Relaxed structures from a DFT study of interstitial O at the coincidence interface of C54 TiSi2(001) with Ru(0001)

They can include metastable forms and reference structures, such as a clean host or a free molecule. Learned potentials proposed many of the starting structures, and made any amorphous part.

A slab (ORu48Si56Ti28), relaxed in r2SCAN with the first 24 atoms held:
133
Lattice="9.5153 0 0 4.7153 8.2648 0 0 0 34.15" pbc="T T F"
Ru 4.803 2.753 12.722
Ru 9.56 2.753 12.722
Ru 7.16 6.886 12.722
Ru 11.917 6.886 12.722
Ru 0.071 0.02 12.765
Ru 4.828 0.02 12.765
Ru 2.451 1.391 12.802
Ru 7.209 1.391 12.802
Ru 2.429 4.152 12.765
Ru 7.186 4.152 12.765
Ru 4.808 5.523 12.802
Ru 9.566 5.523 12.802
Si 1.7 2.829 14.694
Si 6.458 2.829 14.694
Si 4.114 4.127 14.698
Si 8.872 4.127 14.698
Si 4.057 6.962 14.694
Si 8.815 6.962 14.694
Si 6.471 8.259 14.698
Si 11.229 8.259 14.698
Ti 4.128 1.396 14.869
Ti 8.885 1.396 14.869
Ti 6.485 5.529 14.869
Ti 11.243 5.529 14.869
Ru 1.663 0.003 6.504
Ru 6.421 0.003 6.504
Ru 4.032 1.382 6.505
Ru 8.79 1.383 6.505
Ru 1.649 2.764 6.503
Ru 6.407 2.764 6.503
Ru 4.021 4.136 6.504
Ru 8.779 4.136 6.504
Ru 6.39 5.515 6.506
Ru 11.147 5.515 6.505
Ru 4.007 6.896 6.503
Ru 8.765 6.896 6.503
Ru 0.073 0.011 8.525
Ru 4.831 0.011 8.525
Ru 2.445 1.387 8.524
Ru 7.203 1.387 8.524
Ru 4.816 2.761 8.522
Ru 9.574 2.761 8.522
Ru 2.431 4.143 8.525
Ru 7.188 4.143 8.525
Ru 4.803 5.519 8.524
Ru 9.561 5.519 8.524
Ru 7.174 6.893 8.523
Ru 11.931 6.893 8.522
Ru 1.663 0.004 10.619
Ru 6.421 0.004 10.619
Ru 4.026 1.385 10.639
Ru 8.784 1.385 10.638
Ru 1.639 2.765 10.62
Ru 6.396 2.765 10.619
Ru 4.021 4.136 10.619
Ru 8.779 4.136 10.619
Ru 6.384 5.517 10.639
Ru 11.142 5.517 10.639
Ru 3.996 6.897 10.619
Ru 8.754 6.897 10.62
Si 0.667 0.8 16.947
Si 5.424 0.798 16.946
Ti 5.359 3.551 16.914
Ti 10.117 3.551 16.918
Si 3.024 4.93 16.946
Si 7.782 4.931 16.947
Ti 7.717 7.684 16.918
Ti 12.475 7.684 16.914
Si 2.935 2.164 16.959
Si 7.694 2.165 16.958
Si 5.293 6.297 16.957
Si 10.051 6.296 16.959
Si 3.046 0.81 19.084
Si 7.804 0.808 19.075
Si 5.335 2.154 19.068
Si 10.092 2.153 19.077
Ti 2.991 3.546 19.087
Ti 7.75 3.546 19.086
Si 5.407 4.942 19.074
Si 10.162 4.943 19.085
Si 7.693 6.285 19.078
Si 12.449 6.286 19.068
Ti 5.349 7.679 19.084
Ti 10.105 7.68 19.086
Si 4.168 0.09 21.218
Si 8.922 0.088 21.209
Ti 1.809 1.481 21.219
Ti 6.567 1.48 21.201
Si 4.217 2.87 21.212
Si 8.971 2.871 21.218
Si 6.521 4.214 21.211
Si 11.281 4.218 21.216
Ti 4.166 5.61 21.199
Ti 8.924 5.61 21.22
Si 6.568 7.001 21.21
Si 11.329 7.007 21.209
Si 1.802 0.071 23.338
Si 6.519 0.082 23.328
Ti 8.941 1.47 23.346
Si 6.614 2.878 23.335
Si 4.142 4.212 23.324
Ti 6.554 5.605 23.333
Ti 11.307 5.621 23.334
Si 4.195 7.006 23.319
Ti 4.188 1.489 23.354
Si 1.822 2.887 23.354
Si 8.917 4.197 23.357
Si 8.938 7.019 23.35
Si 0.66 0.77 25.447
Ti 12.47 7.667 25.442
Si 5.422 0.85 25.512
Si 7.713 2.103 25.515
Si 2.955 2.183 25.489
Ti 10.135 3.547 25.547
Ti 5.376 3.554 25.46
Si 7.778 4.915 25.472
Si 3.023 4.97 25.456
Si 5.322 6.261 25.453
Si 10.079 6.309 25.472
Ti 7.725 7.666 25.516
Si 3.251 0.945 27.571
Si 9.882 1.969 27.567
Ti 7.739 3.499 27.615
Ti 2.956 3.623 27.583
Si 5.342 4.962 27.613
Si 10.152 5.142 27.611
Si 7.747 6.099 27.612
Si 12.586 6.294 27.602
Ti 5.448 7.655 27.569
Ti 10.142 7.73 27.62
Si 7.849 0.598 27.732
Si 5.301 2.367 27.751
O 1.739 1.261 28.448

A slab (ORu48Si56Ti28), relaxed in r2SCAN with the first 24 atoms held:
133
Lattice="9.5153 0 0 4.7153 8.2648 0 0 0 34.15" pbc="T T F"
Ru 4.803 2.753 12.722
Ru 9.56 2.753 12.722
Ru 7.16 6.886 12.722
Ru 11.917 6.886 12.722
Ru 0.071 0.02 12.765
Ru 4.828 0.02 12.765
Ru 2.451 1.391 12.802
Ru 7.209 1.391 12.802
Ru 2.429 4.152 12.765
Ru 7.186 4.152 12.765
Ru 4.808 5.523 12.802
Ru 9.566 5.523 12.802
Si 1.7 2.829 14.694
Si 6.458 2.829 14.694
Si 4.114 4.127 14.698
Si 8.872 4.127 14.698
Si 4.057 6.962 14.694
Si 8.815 6.962 14.694
Si 6.471 8.259 14.698
Si 11.229 8.259 14.698
Ti 4.128 1.396 14.869
Ti 8.885 1.396 14.869
Ti 6.485 5.529 14.869
Ti 11.243 5.529 14.869
Ru 1.663 0.003 6.504
Ru 6.421 0.004 6.504
Ru 4.032 1.383 6.505
Ru 8.79 1.383 6.505
Ru 1.649 2.764 6.503
Ru 6.407 2.764 6.503
Ru 4.021 4.136 6.504
Ru 8.778 4.136 6.504
Ru 6.39 5.515 6.505
Ru 11.147 5.515 6.505
Ru 4.007 6.897 6.503
Ru 8.765 6.896 6.503
Ru 0.073 0.011 8.525
Ru 4.831 0.011 8.525
Ru 2.445 1.387 8.524
Ru 7.203 1.387 8.524
Ru 4.816 2.761 8.522
Ru 9.574 2.761 8.522
Ru 2.431 4.144 8.525
Ru 7.188 4.144 8.525
Ru 4.803 5.519 8.524
Ru 9.561 5.519 8.524
Ru 7.174 6.893 8.522
Ru 11.931 6.894 8.523
Ru 1.664 0.004 10.619
Ru 6.421 0.004 10.619
Ru 4.026 1.385 10.639
Ru 8.784 1.384 10.639
Ru 1.639 2.765 10.619
Ru 6.396 2.765 10.62
Ru 4.021 4.136 10.619
Ru 8.779 4.136 10.619
Ru 6.384 5.517 10.639
Ru 11.141 5.517 10.639
Ru 3.996 6.897 10.62
Ru 8.754 6.897 10.619
Si 0.666 0.798 16.947
Si 5.424 0.799 16.946
Ti 5.359 3.551 16.917
Ti 10.117 3.55 16.915
Si 3.024 4.931 16.947
Si 7.781 4.929 16.947
Ti 7.717 7.684 16.915
Ti 12.474 7.683 16.916
Si 2.936 2.165 16.958
Si 7.693 2.164 16.96
Si 5.293 6.297 16.958
Si 10.051 6.296 16.957
Si 3.044 0.809 19.076
Si 7.804 0.809 19.082
Si 5.335 2.151 19.074
Si 10.091 2.152 19.072
Ti 2.99 3.546 19.087
Ti 7.749 3.546 19.088
Si 5.403 4.943 19.082
Si 10.164 4.942 19.078
Si 7.693 6.285 19.069
Si 12.449 6.285 19.075
Ti 5.347 7.679 19.086
Ti 10.106 7.679 19.083
Si 4.165 0.087 21.206
Si 8.925 0.088 21.217
Ti 1.809 1.484 21.209
Ti 6.566 1.478 21.215
Si 4.214 2.872 21.213
Si 8.975 2.872 21.218
Si 6.52 4.217 21.213
Si 11.277 4.213 21.215
Ti 4.163 5.611 21.217
Ti 8.923 5.604 21.206
Si 6.57 7.001 21.204
Si 11.325 7.003 21.209
Si 1.776 0.074 23.31
Si 6.553 0.072 23.341
Ti 4.178 1.474 23.338
Si 6.587 2.885 23.337
Si 4.144 4.196 23.339
Ti 6.553 5.615 23.334
Ti 11.31 5.61 23.334
Si 8.948 7.009 23.309
Ti 8.94 1.481 23.354
Si 1.833 2.887 23.364
Si 8.907 4.205 23.353
Si 4.184 7.013 23.354
Si 5.412 0.817 25.448
Si 10.09 6.309 25.437
Ti 7.71 7.671 25.433
Si 0.652 0.777 25.473
Si 2.956 2.098 25.513
Si 7.718 2.2 25.479
Ti 5.37 3.534 25.503
Si 3.008 4.905 25.462
Si 7.772 4.983 25.474
Si 5.317 6.251 25.481
Ti 12.487 7.669 25.527
Ti 10.126 3.546 25.551
Si 7.965 0.959 27.546
Si 10.228 1.983 27.647
Si 5.105 2.079 27.589
Ti 2.925 3.511 27.617
Ti 7.845 3.632 27.579
Si 5.472 4.984 27.613
Si 10.113 5.156 27.602
Si 12.517 6.092 27.589
Si 7.822 6.366 27.623
Ti 5.373 7.634 27.614
Ti 10.2 7.726 27.553
Si 3.06 0.631 27.702
O 6.456 1.293 28.44

A slab (ORu48Si56Ti28), relaxed in r2SCAN with the first 24 atoms held:
133
Lattice="9.5153 0 0 4.7153 8.2648 0 0 0 34.15" pbc="T T F"
Ru 4.803 2.753 12.722
Ru 9.56 2.753 12.722
Ru 7.16 6.886 12.722
Ru 11.917 6.886 12.722
Ru 0.071 0.02 12.765
Ru 4.828 0.02 12.765
Ru 2.451 1.391 12.802
Ru 7.209 1.391 12.802
Ru 2.429 4.152 12.765
Ru 7.186 4.152 12.765
Ru 4.808 5.523 12.802
Ru 9.566 5.523 12.802
Si 1.7 2.829 14.694
Si 6.458 2.829 14.694
Si 4.114 4.127 14.698
Si 8.872 4.127 14.698
Si 4.057 6.962 14.694
Si 8.815 6.962 14.694
Si 6.471 8.259 14.698
Si 11.229 8.259 14.698
Ti 4.128 1.396 14.869
Ti 8.885 1.396 14.869
Ti 6.485 5.529 14.869
Ti 11.243 5.529 14.869
Ru 1.663 0.003 6.504
Ru 6.421 0.004 6.504
Ru 4.032 1.383 6.505
Ru 8.79 1.383 6.505
Ru 1.649 2.764 6.503
Ru 6.407 2.764 6.503
Ru 4.021 4.136 6.504
Ru 8.778 4.136 6.504
Ru 6.39 5.515 6.505
Ru 11.147 5.515 6.505
Ru 4.007 6.897 6.503
Ru 8.765 6.897 6.503
Ru 0.073 0.011 8.525
Ru 4.831 0.011 8.525
Ru 2.445 1.387 8.524
Ru 7.203 1.387 8.524
Ru 4.816 2.761 8.522
Ru 9.574 2.761 8.522
Ru 2.431 4.144 8.525
Ru 7.188 4.144 8.525
Ru 4.803 5.519 8.524
Ru 9.561 5.519 8.524
Ru 7.174 6.893 8.522
Ru 11.931 6.894 8.522
Ru 1.664 0.004 10.619
Ru 6.421 0.004 10.619
Ru 4.026 1.385 10.639
Ru 8.784 1.385 10.639
Ru 1.639 2.765 10.619
Ru 6.396 2.765 10.619
Ru 4.021 4.136 10.619
Ru 8.779 4.136 10.619
Ru 6.384 5.517 10.639
Ru 11.142 5.517 10.639
Ru 3.996 6.897 10.62
Ru 8.754 6.897 10.62
Si 0.666 0.798 16.948
Si 5.424 0.797 16.946
Ti 10.117 3.55 16.917
Ti 5.359 3.55 16.915
Si 3.024 4.93 16.946
Si 7.781 4.93 16.946
Ti 7.717 7.682 16.917
Ti 12.474 7.683 16.914
Si 2.936 2.163 16.959
Si 7.693 2.162 16.958
Si 5.293 6.298 16.958
Si 10.051 6.296 16.959
Si 3.046 0.81 19.082
Si 7.809 0.809 19.078
Si 5.336 2.153 19.07
Si 10.093 2.152 19.076
Ti 2.99 3.546 19.083
Ti 7.75 3.546 19.082
Si 5.402 4.94 19.078
Si 10.162 4.941 19.082
Si 7.692 6.284 19.077
Si 12.449 6.285 19.071
Ti 5.35 7.677 19.089
Ti 10.107 7.678 19.086
Si 4.164 0.082 21.212
Si 8.919 0.074 21.219
Ti 1.807 1.477 21.217
Ti 6.567 1.472 21.207
Si 4.213 2.873 21.204
Si 8.967 2.871 21.212
Si 6.526 4.226 21.207
Si 11.283 4.219 21.214
Ti 4.165 5.618 21.208
Ti 8.926 5.609 21.217
Si 6.575 7.002 21.221
Si 11.331 7.004 21.213
Ti 4.187 1.484 23.325
Ti 8.957 1.47 23.332
Si 6.587 2.873 23.303
Si 4.124 4.217 23.314
Si 8.919 4.202 23.35
Ti 11.306 5.618 23.343
Si 8.946 7.02 23.344
Si 1.788 0.064 23.35
Si 6.563 0.072 23.353
Si 1.819 2.885 23.351
Ti 6.539 5.603 23.355
Si 4.216 7.013 23.376
Si 7.752 2.201 25.421
Ti 5.365 3.532 25.409
Si 0.642 0.775 25.481
Si 5.401 0.836 25.455
Si 2.955 2.148 25.456
Si 3.031 4.94 25.469
Si 7.776 4.94 25.481
Si 10.077 6.294 25.465
Ti 7.737 7.681 25.517
Ti 12.467 7.663 25.543
Ti 10.136 3.558 25.554
Si 5.324 6.236 25.56
Si 7.653 0.995 27.498
Si 3.051 0.94 27.599
Si 10.071 1.969 27.609
Si 5.304 2.169 27.607
Ti 7.778 3.541 27.603
Ti 2.954 3.552 27.573
Si 10.127 5.154 27.628
Si 7.627 6.152 27.61
Ti 10.082 7.736 27.555
Si 5.348 4.596 27.709
Ti 5.298 7.646 27.698
Si 12.496 6.178 27.758
O 3.989 6.951 28.862

A slab (ORu48Si56Ti28), relaxed in r2SCAN with the first 24 atoms held:
133
Lattice="9.5153 0 0 4.7153 8.2648 0 0 0 34.15" pbc="T T F"
Ru 4.803 2.753 12.722
Ru 9.56 2.753 12.722
Ru 7.16 6.886 12.722
Ru 11.917 6.886 12.722
Ru 0.071 0.02 12.765
Ru 4.828 0.02 12.765
Ru 2.451 1.391 12.802
Ru 7.209 1.391 12.802
Ru 2.429 4.152 12.765
Ru 7.186 4.152 12.765
Ru 4.808 5.523 12.802
Ru 9.566 5.523 12.802
Si 1.7 2.829 14.694
Si 6.458 2.829 14.694
Si 4.114 4.127 14.698
Si 8.872 4.127 14.698
Si 4.057 6.962 14.694
Si 8.815 6.962 14.694
Si 6.471 8.259 14.698
Si 11.229 8.259 14.698
Ti 4.128 1.396 14.869
Ti 8.885 1.396 14.869
Ti 6.485 5.529 14.869
Ti 11.243 5.529 14.869
O 7.204 1.389 5.401
Ru 8.898 1.385 6.44
Ru 6.347 2.862 6.438
Ru 11.081 8.181 6.441
Ru 1.634 0.054 6.497
Ru 3.958 1.382 6.52
Ru 1.626 2.721 6.497
Ru 4.068 4.139 6.496
Ru 8.818 4.199 6.519
Ru 6.36 5.474 6.5
Ru 11.117 5.565 6.499
Ru 4.049 6.829 6.519
Ru 8.812 6.895 6.495
Ru 0.072 0.021 8.514
Ru 4.836 0.003 8.513
Ru 2.435 1.389 8.539
Ru 9.576 2.75 8.512
Ru 4.819 2.768 8.51
Ru 2.429 4.146 8.52
Ru 7.182 4.142 8.515
Ru 4.808 5.506 8.539
Ru 9.564 5.53 8.538
Ru 7.172 6.897 8.517
Ru 11.927 6.898 8.513
Ru 7.202 1.39 8.559
Ru 1.656 0.001 10.618
Ru 6.417 0.007 10.616
Ru 4.027 1.383 10.648
Ru 8.78 1.385 10.639
Ru 1.633 2.772 10.62
Ru 6.393 2.767 10.617
Ru 4.019 4.129 10.62
Ru 8.778 4.135 10.626
Ru 6.389 5.515 10.639
Ru 11.147 5.52 10.638
Ru 3.997 6.898 10.629
Ru 8.751 6.905 10.619
Si 5.423 0.796 16.946
Ti 5.358 3.549 16.913
Ti 10.115 3.55 16.919
Si 3.022 4.928 16.947
Si 7.781 4.931 16.948
Ti 7.715 7.683 16.918
Ti 12.473 7.681 16.914
Si 0.665 0.799 16.95
Si 2.934 2.162 16.959
Si 7.691 2.163 16.959
Si 5.292 6.296 16.958
Si 10.05 6.295 16.96
Si 3.045 0.809 19.085
Si 7.804 0.807 19.074
Si 5.332 2.153 19.067
Si 10.092 2.151 19.079
Ti 2.988 3.545 19.087
Ti 7.749 3.545 19.087
Si 5.404 4.94 19.074
Si 10.16 4.942 19.085
Si 7.692 6.283 19.079
Si 12.448 6.285 19.067
Ti 5.349 7.677 19.087
Ti 10.104 7.678 19.087
Si 4.164 0.086 21.217
Si 8.92 0.083 21.21
Ti 1.807 1.477 21.223
Ti 6.565 1.477 21.198
Si 4.213 2.871 21.209
Si 8.968 2.869 21.217
Si 6.52 4.215 21.209
Si 11.279 4.218 21.217
Ti 4.165 5.61 21.198
Ti 8.922 5.61 21.223
Si 6.569 7.001 21.217
Si 11.328 7.004 21.209
Si 6.524 0.082 23.322
Ti 4.188 1.49 23.341
Ti 8.945 1.465 23.341
Si 6.609 2.871 23.323
Si 4.124 4.214 23.322
Ti 6.545 5.597 23.341
Ti 11.304 5.623 23.341
Si 4.208 7.003 23.323
Si 1.803 0.064 23.355
Si 1.814 2.889 23.355
Si 8.919 4.196 23.354
Si 8.929 7.022 23.355
Ti 5.366 3.542 25.435
Ti 12.481 7.675 25.435
Si 0.656 0.765 25.471
Si 5.42 0.847 25.484
Si 7.712 2.105 25.484
Si 2.961 2.188 25.471
Si 7.771 4.897 25.472
Si 3.02 4.98 25.484
Si 5.313 6.237 25.484
Si 10.076 6.32 25.471
Ti 10.124 3.542 25.554
Ti 7.724 7.675 25.554
Si 3.011 1.018 27.614
Si 10.122 1.934 27.615
Ti 7.812 3.458 27.604
Ti 2.92 3.626 27.603
Si 10.126 5.151 27.614
Si 7.722 6.066 27.615
Ti 5.412 7.591 27.604
Ti 10.035 7.759 27.603
Si 7.829 0.665 27.659
Si 5.303 2.286 27.659
Si 5.429 4.798 27.659
Si 12.419 6.418 27.66

A slab (ORu48Si56Ti28), relaxed in r2SCAN with the first 24 atoms held:
133
Lattice="9.5153 0 0 4.7153 8.2648 0 0 0 34.15" pbc="T T F"
Ru 4.803 2.753 12.722
Ru 9.56 2.753 12.722
Ru 7.16 6.886 12.722
Ru 11.917 6.886 12.722
Ru 0.071 0.02 12.765
Ru 4.828 0.02 12.765
Ru 2.451 1.391 12.802
Ru 7.209 1.391 12.802
Ru 2.429 4.152 12.765
Ru 7.186 4.152 12.765
Ru 4.808 5.523 12.802
Ru 9.566 5.523 12.802
Si 1.7 2.829 14.694
Si 6.458 2.829 14.694
Si 4.114 4.127 14.698
Si 8.872 4.127 14.698
Si 4.057 6.962 14.694
Si 8.815 6.962 14.694
Si 6.471 8.259 14.698
Si 11.229 8.259 14.698
Ti 4.128 1.396 14.869
Ti 8.885 1.396 14.869
Ti 6.485 5.529 14.869
Ti 11.243 5.529 14.869
Ru 1.663 0.003 6.504
Ru 6.421 0.003 6.504
Ru 4.032 1.383 6.505
Ru 8.79 1.383 6.505
Ru 1.649 2.764 6.503
Ru 6.407 2.764 6.503
Ru 4.021 4.136 6.504
Ru 8.779 4.136 6.504
Ru 6.39 5.515 6.505
Ru 11.147 5.515 6.505
Ru 4.007 6.897 6.503
Ru 8.765 6.897 6.503
Ru 0.073 0.011 8.525
Ru 4.831 0.011 8.525
Ru 2.445 1.387 8.524
Ru 7.203 1.387 8.524
Ru 4.816 2.761 8.522
Ru 9.574 2.761 8.522
Ru 2.431 4.144 8.525
Ru 7.188 4.144 8.525
Ru 4.803 5.519 8.524
Ru 9.561 5.519 8.524
Ru 7.174 6.893 8.522
Ru 11.931 6.894 8.523
Ru 1.664 0.004 10.619
Ru 6.421 0.004 10.619
Ru 4.026 1.385 10.639
Ru 8.784 1.385 10.638
Ru 1.639 2.765 10.619
Ru 6.396 2.765 10.62
Ru 4.021 4.136 10.619
Ru 8.779 4.136 10.619
Ru 6.384 5.517 10.639
Ru 11.142 5.517 10.639
Ru 3.996 6.897 10.619
Ru 8.754 6.897 10.619
Si 0.667 0.799 16.945
Si 5.425 0.799 16.948
Ti 5.359 3.55 16.918
Ti 10.117 3.55 16.914
Si 3.023 4.931 16.949
Si 7.781 4.929 16.945
Ti 7.717 7.684 16.914
Ti 12.475 7.683 16.917
Si 2.936 2.165 16.959
Si 7.693 2.163 16.959
Si 5.293 6.296 16.957
Si 10.051 6.297 16.958
Si 3.045 0.809 19.078
Si 7.802 0.811 19.084
Si 5.335 2.151 19.078
Si 10.092 2.152 19.07
Ti 2.993 3.545 19.09
Ti 7.751 3.546 19.085
Si 5.403 4.943 19.081
Si 10.168 4.94 19.078
Si 7.693 6.286 19.065
Si 12.45 6.285 19.078
Ti 5.347 7.68 19.081
Ti 10.107 7.679 19.087
Si 4.164 0.089 21.212
Si 8.924 0.09 21.21
Ti 1.808 1.486 21.209
Ti 6.564 1.475 21.223
Si 4.217 2.872 21.224
Si 8.973 2.871 21.214
Si 6.518 4.21 21.208
Si 11.276 4.207 21.22
Ti 4.166 5.609 21.219
Ti 8.923 5.603 21.198
Si 6.571 7.006 21.196
Si 11.325 7.002 21.216
Si 1.782 0.08 23.305
Ti 8.944 1.481 23.346
Si 6.573 2.891 23.349
Si 8.906 4.205 23.337
Ti 6.553 5.619 23.316
Ti 11.313 5.601 23.343
Si 4.164 7.016 23.343
Si 8.962 6.998 23.304
Si 6.551 0.073 23.364
Ti 4.177 1.474 23.358
Si 1.851 2.878 23.377
Si 4.144 4.197 23.358
Si 7.757 4.968 25.444
Si 5.321 6.295 25.426
Ti 7.73 7.656 25.404
Si 0.663 0.785 25.455
Si 5.406 0.803 25.482
Si 7.722 2.173 25.465
Ti 5.374 3.537 25.549
Ti 10.108 3.539 25.529
Si 3.002 4.895 25.481
Si 10.1 6.298 25.454
Si 2.975 2.097 25.571
Ti 12.485 7.681 25.552
Si 5.523 5.117 27.526
Si 7.782 1.02 27.623
Si 10.158 1.997 27.59
Ti 7.8 3.603 27.55
Si 10.16 5.086 27.585
Si 12.523 6.101 27.609
Si 7.788 6.299 27.594
Ti 5.316 7.668 27.587
Ti 10.137 7.686 27.584
Si 3.062 0.465 27.701
Ti 3.034 3.51 27.701
Si 5.315 2.059 27.756
O 4.324 2.824 28.888

A slab (ORu48Si56Ti28), relaxed in r2SCAN with the first 24 atoms held:
133
Lattice="9.5153 0 0 4.7153 8.2648 0 0 0 34.15" pbc="T T F"
Ru 4.803 2.753 12.722
Ru 9.56 2.753 12.722
Ru 7.16 6.886 12.722
Ru 11.917 6.886 12.722
Ru 0.071 0.02 12.765
Ru 4.828 0.02 12.765
Ru 2.451 1.391 12.802
Ru 7.209 1.391 12.802
Ru 2.429 4.152 12.765
Ru 7.186 4.152 12.765
Ru 4.808 5.523 12.802
Ru 9.566 5.523 12.802
Si 1.7 2.829 14.694
Si 6.458 2.829 14.694
Si 4.114 4.127 14.698
Si 8.872 4.127 14.698
Si 4.057 6.962 14.694
Si 8.815 6.962 14.694
Si 6.471 8.259 14.698
Si 11.229 8.259 14.698
Ti 4.128 1.396 14.869
Ti 8.885 1.396 14.869
Ti 6.485 5.529 14.869
Ti 11.243 5.529 14.869
Ru 1.663 0.003 6.504
Ru 6.421 0.004 6.504
Ru 4.032 1.383 6.505
Ru 8.79 1.383 6.505
Ru 1.649 2.764 6.503
Ru 6.407 2.764 6.503
Ru 4.021 4.136 6.504
Ru 8.779 4.136 6.504
Ru 6.39 5.515 6.505
Ru 11.147 5.515 6.505
Ru 4.007 6.897 6.503
Ru 8.765 6.897 6.503
Ru 0.073 0.011 8.525
Ru 4.831 0.011 8.525
Ru 2.446 1.387 8.524
Ru 7.203 1.387 8.524
Ru 4.816 2.761 8.522
Ru 9.574 2.761 8.522
Ru 2.431 4.144 8.525
Ru 7.188 4.144 8.525
Ru 4.803 5.519 8.524
Ru 9.561 5.519 8.524
Ru 7.174 6.894 8.522
Ru 11.932 6.894 8.523
Ru 1.664 0.004 10.619
Ru 6.421 0.004 10.619
Ru 4.026 1.385 10.639
Ru 8.784 1.384 10.639
Ru 1.639 2.765 10.619
Ru 6.396 2.765 10.619
Ru 4.021 4.136 10.619
Ru 8.779 4.136 10.619
Ru 6.384 5.517 10.639
Ru 11.142 5.517 10.639
Ru 3.996 6.897 10.619
Ru 8.754 6.897 10.62
Si 0.667 0.799 16.947
Si 5.424 0.797 16.948
Ti 5.36 3.55 16.914
Ti 10.117 3.551 16.917
Si 3.024 4.931 16.947
Si 7.782 4.931 16.945
Ti 7.717 7.684 16.918
Ti 12.475 7.684 16.914
Si 2.935 2.163 16.96
Si 7.694 2.163 16.957
Si 5.294 6.298 16.956
Si 10.052 6.297 16.96
Si 3.048 0.812 19.085
Si 7.807 0.811 19.076
Si 5.338 2.154 19.071
Si 10.096 2.152 19.077
Ti 2.992 3.546 19.086
Ti 7.753 3.546 19.081
Si 5.405 4.941 19.072
Si 10.163 4.943 19.085
Si 7.695 6.284 19.075
Si 12.445 6.287 19.072
Ti 5.348 7.679 19.085
Ti 10.107 7.68 19.09
Si 4.162 0.086 21.224
Si 8.923 0.087 21.214
Ti 1.812 1.483 21.223
Ti 6.569 1.471 21.209
Si 4.215 2.868 21.212
Si 8.971 2.868 21.21
Si 6.525 4.216 21.197
Si 11.286 4.22 21.216
Ti 4.169 5.619 21.198
Ti 8.926 5.614 21.22
Si 6.577 7.012 21.208
Si 11.335 7.015 21.221
Si 1.807 0.066 23.348
Ti 8.953 1.478 23.346
Si 6.6 2.876 23.306
Si 4.134 4.224 23.304
Si 8.932 4.205 23.343
Ti 6.545 5.604 23.316
Ti 11.3 5.621 23.343
Si 4.19 7.017 23.338
Si 6.531 0.078 23.376
Ti 4.204 1.484 23.359
Si 1.831 2.884 23.365
Si 8.953 7.024 23.359
Ti 5.366 3.565 25.404
Si 7.775 4.926 25.426
Si 5.339 6.253 25.444
Si 0.659 0.785 25.466
Si 2.975 2.154 25.482
Si 7.718 2.171 25.455
Si 2.997 4.923 25.454
Si 10.096 6.326 25.482
Ti 7.722 7.685 25.548
Ti 12.504 7.681 25.529
Si 5.406 0.859 25.571
Ti 10.127 3.54 25.553
Si 7.574 6.105 27.525
Si 7.741 0.96 27.59
Si 10.116 1.936 27.625
Ti 2.96 3.535 27.585
Ti 7.78 3.554 27.586
Si 5.31 4.92 27.594
Si 10.091 5.12 27.61
Si 12.453 6.134 27.586
Ti 5.297 7.618 27.551
Si 5.318 2.489 27.699
Ti 10.063 7.71 27.7
Si 3.066 0.897 27.756
O 4.057 0.131 28.887
